Relaxed structures: Fm-3m Xe(111) on P-3m1 BaMg2Bi2(0001)

4 cells of Xe(111) on 3 of BaMg2Bi2(0001), with [1-10] along [1-100]; the film is strained by −2.8% and −2.8% in the plane and +1.5% along its normal. The learned potential PET-MAD placed the film on the substrate, for up to three pairs of terminations. DFT then relaxed up to 6 Å on each side of the interface, with the rest of the substrate held and the rest of the film rigid, and the same atoms of each slab alone.

The interface (Ba9Bi18Mg18Xe24), relaxed in r2SCAN+rVV10:
69
Lattice="0 8.4186 0 -7.2907 -4.2093 0 0 0 57.6" pbc="T T F"
Mg -4.864 -2.804 6.736
Mg -2.433 1.406 6.736
Mg -0.003 5.615 6.736
Bi -2.431 -1.402 7.288
Bi -4.861 2.807 7.288
Bi -0.001 2.807 7.288
Ba -7.288 -4.205 9.589
Ba -4.858 0.004 9.589
Ba -2.428 4.213 9.589
Bi -4.861 -2.806 11.791
Bi -2.43 1.403 11.791
Bi 0 5.612 11.791
Mg -2.43 -1.403 12.723
Mg -4.861 2.806 12.723
Mg 0 2.806 12.723
Mg -4.861 -2.806 14.738
Mg -2.43 1.403 14.738
Mg 0 5.612 14.738
Bi -2.43 -1.403 15.67
Bi -4.861 2.806 15.67
Bi 0 2.806 15.67
Ba -4.861 0 17.855
Ba 0 0 17.855
Ba -2.43 4.209 17.855
Bi -4.861 -2.806 20.04
Bi -2.43 1.403 20.04
Bi 0 5.612 20.04
Mg -2.43 -1.403 20.971
Mg -4.861 2.806 20.971
Mg 0 2.806 20.971
Mg -4.861 -2.806 22.986
Mg -2.43 1.403 22.986
Mg 0 5.612 22.986
Bi -2.43 -1.403 23.918
Bi -4.861 2.806 23.918
Bi 0 2.806 23.918
Ba -4.864 -0.003 26.107
Ba -0.001 0.001 26.108
Ba -2.429 4.207 26.109
Bi -4.868 -2.805 28.424
Bi -2.431 1.401 28.415
Bi -0.001 5.607 28.418
Mg -4.859 2.803 28.986
Mg -0.003 2.803 29.022
Mg -2.43 7.012 28.985
Xe -0.372 2.881 32.621
Xe -4.056 0.75 32.764
Xe -0.394 7.124 32.795
Xe -4.001 4.953 32.884
Xe -6.463 -3.451 36.392
Xe -2.815 -1.347 36.416
Xe -6.466 0.753 36.354
Xe -2.805 2.846 36.386
Xe -5.245 -1.346 39.973
Xe -1.599 0.759 39.973
Xe -5.245 2.863 39.973
Xe -1.599 4.968 39.973
Xe -4.029 0.759 43.561
Xe -0.384 2.863 43.561
Xe -4.029 4.968 43.561
Xe -0.384 7.073 43.561
Xe -6.467 -3.439 47.182
Xe -2.821 -1.335 47.182
Xe -6.467 0.77 47.182
Xe -2.821 2.875 47.182
Xe -5.267 -1.361 50.808
Xe -1.622 0.744 50.808
Xe -5.267 2.848 50.808
Xe -1.622 4.953 50.808

The strained slab of Fm-3m Xe(111) alone (Xe24), relaxed in r2SCAN+rVV10:
24
Lattice="0 8.4186 0 -7.2907 -4.2093 0 0 0 32" pbc="T T F"
Xe -4.056 4.973 6.948
Xe -4.054 0.767 6.961
Xe -0.406 2.868 6.956
Xe -0.412 7.076 6.954
Xe -6.466 -3.461 10.582
Xe -2.824 -1.356 10.587
Xe -6.466 0.755 10.588
Xe -2.818 2.857 10.585
Xe -5.245 -1.342 14.216
Xe -1.6 0.763 14.216
Xe -5.245 2.868 14.216
Xe -1.6 4.972 14.216
Xe -4.03 0.763 17.805
Xe -0.385 2.868 17.805
Xe -4.03 4.972 17.805
Xe -0.385 7.077 17.805
Xe -6.468 -3.435 21.425
Xe -2.822 -1.331 21.425
Xe -6.468 0.774 21.425
Xe -2.822 2.879 21.425
Xe -5.268 -1.357 25.052
Xe -1.623 0.748 25.052
Xe -5.268 2.852 25.052
Xe -1.623 4.957 25.052
